Relaxed surfaces of SrCoGe2 (Cmcm)

Miller indices refer to the conventional cell with roughly a = 4.3 Å, b = 17.6 Å, c = 4.2 Å. A slab's termination, or an adsorbate's site, needn't be the most stable one. Unless it was free, the lattice is the bulk crystal's, which may come from another functional.

A (110) slab (8 Co, 16 Ge and 8 Sr atoms, net moment 0.2 μB), relaxed in r2SCAN:
32
Lattice="4.1931 0 0 0 8.7165 0 0 0 31.7341" pbc="T T F"
Sr 1.048 0.715 7.732
Ge 3.145 3.174 8.123
Co 1.048 3.791 8.913
Ge 1.048 6.195 8.901
Ge 3.145 7.724 9.415
Co 3.145 1.511 9.907
Ge 1.048 2.387 10.739
Sr 3.145 4.806 11.08
Sr 1.048 8.186 11.943
Ge 3.145 1.868 12.612
Co 1.048 2.904 13.04
Ge 1.048 5.18 13.512
Ge 3.145 6.689 13.893
Co 3.145 0.244 14.405
Ge 1.048 1.267 14.876
Sr 3.145 3.649 15.42
Sr 1.048 7.093 16.314
Ge 3.145 0.758 16.858
Co 1.048 1.781 17.329
Ge 1.048 4.053 17.841
Ge 3.145 5.562 18.222
Co 3.145 7.838 18.694
Ge 1.048 0.157 19.122
Sr 3.145 2.555 19.791
Sr 1.048 5.936 20.654
Ge 3.145 8.354 20.995
Co 1.048 0.514 21.827
Ge 1.048 3.017 22.319
Ge 3.145 4.546 22.833
Co 3.145 6.951 22.821
Ge 1.048 7.568 23.611
Sr 3.145 1.31 24.002
